Relaxed structures: Pnma Cr3C(010) on P63/mmc Hf2S(0001)

4 cells of Cr3C(010) on 9 of Hf2S(0001), with [10-2] along [11-20]; the film is strained by −2.2% and −2.7% in the plane and +2.7% along its normal. The learned potential PET-MAD placed the film on the substrate, for up to three pairs of terminations. DFT then relaxed up to 6 Å on each side of the interface, with the rest of the substrate held and the rest of the film rigid, and the same atoms of each slab alone.

The strained slab of Pnma Cr3C(010) alone (32 C and 96 Cr atoms), relaxed in r2SCAN+rVV10:
128
Lattice="10.0973 0 0 -5.0486 8.7445 0 0 0 25.6" pbc="T T F"
Cr 1.298 0.325 6.743
Cr -0.962 2.156 6.726
Cr -1.227 4.692 6.742
Cr -3.489 6.532 6.725
Cr 5.015 2.589 6.771
Cr 2.942 4.26 6.766
Cr 2.49 6.962 6.771
Cr 0.415 8.63 6.765
Cr 6.964 1.753 7.746
Cr 2.664 2.139 7.75
Cr 4.441 6.125 7.745
Cr 0.138 6.511 7.749
Cr 9.05 0.079 7.78
Cr 0.646 3.878 7.754
Cr 6.527 4.454 7.781
Cr -1.88 8.249 7.754
C 4.347 1.104 7.892
C 0.674 1.875 7.877
C 4.562 4.164 7.892
C 1.822 5.477 7.891
C -1.852 6.244 7.874
C 2.036 8.536 7.892
C 8.141 3.319 7.958
C 5.617 7.694 7.959
Cr 4.966 2.605 9.126
Cr 2.95 4.334 9.135
Cr 2.441 6.977 9.125
Cr 0.425 8.705 9.136
Cr 1.2 0.409 9.17
Cr -0.84 2.164 9.182
Cr -1.324 4.78 9.169
Cr -3.364 6.537 9.182
Cr 7.712 0.454 9.901
Cr 3.437 0.895 9.892
Cr 1.409 2.642 9.898
Cr 7.194 3.087 9.908
Cr 5.188 4.827 9.901
Cr 0.913 5.267 9.892
Cr -1.115 7.014 9.898
Cr 4.669 7.459 9.909
Cr -0.102 0.908 11.214
C 1.899 1.167 11.208
Cr 5.689 1.331 11.201
C 8.245 1.918 11.205
Cr 3.678 3.083 11.202
C 5.667 3.346 11.218
Cr -0.629 3.52 11.203
C 1.942 4.106 11.205
Cr -2.626 5.281 11.214
C -0.626 5.539 11.208
Cr 3.164 5.703 11.201
C 5.721 6.29 11.205
Cr 1.154 7.455 11.202
C 3.142 7.718 11.218
Cr -3.154 7.892 11.204
C -0.582 8.478 11.205
Cr 7.696 0.463 12.492
Cr 3.437 0.908 12.488
Cr 1.385 2.649 12.492
Cr 7.223 3.095 12.488
Cr 5.172 4.836 12.492
Cr 0.912 5.281 12.488
Cr -1.139 7.022 12.492
Cr 4.699 7.467 12.488
Cr 1.196 0.395 13.268
Cr -0.855 2.135 13.267
Cr 4.983 2.581 13.268
Cr 2.931 4.321 13.267
Cr -1.328 4.767 13.268
Cr -3.38 6.507 13.267
Cr 2.459 6.953 13.268
Cr 0.407 8.693 13.267
C 4.422 1.119 14.568
Cr 6.975 1.709 14.552
C 0.699 1.883 14.563
Cr 2.696 2.152 14.55
C -1.889 3.305 14.568
Cr 0.664 3.895 14.552
C 4.486 4.069 14.563
Cr 6.482 4.338 14.55
C 1.898 5.491 14.568
Cr 4.451 6.081 14.552
C -1.825 6.255 14.563
Cr 0.171 6.524 14.55
C -4.413 7.677 14.568
Cr -1.86 8.267 14.552
C 1.962 8.441 14.563
Cr 3.958 8.71 14.55
Cr 1.19 0.403 15.856
Cr -0.85 2.136 15.856
Cr 4.976 2.589 15.856
Cr 2.936 4.322 15.856
Cr -1.334 4.775 15.856
Cr -3.374 6.509 15.856
Cr 2.452 6.961 15.856
Cr 0.412 8.695 15.856
Cr 7.689 0.455 16.634
Cr 3.423 0.906 16.631
Cr 1.378 2.641 16.634
Cr 7.21 3.092 16.631
Cr 5.164 4.827 16.634
Cr 0.899 5.279 16.631
Cr -1.147 7.013 16.634
Cr 4.685 7.465 16.631
C 1.845 1.095 17.867
C 8.319 1.919 17.863
C 5.632 3.282 17.867
C 2.008 4.105 17.863
C -0.679 5.468 17.867
C 5.794 6.291 17.863
C 3.108 7.654 17.867
C -0.516 8.477 17.863
Cr -0.107 0.875 17.999
Cr 5.696 1.314 18.001
Cr 3.68 3.061 17.999
Cr -0.615 3.5 18.001
Cr -2.631 5.247 17.999
Cr 3.171 5.686 18.001
Cr 1.155 7.433 17.999
Cr -3.139 7.872 18.001
Cr 7.589 0.471 18.965
Cr 3.466 1.005 18.965
Cr 1.278 2.657 18.965
Cr 7.253 3.191 18.965
Cr 5.064 4.843 18.965
Cr 0.942 5.377 18.965
Cr -1.246 7.029 18.965
Cr 4.728 7.563 18.965
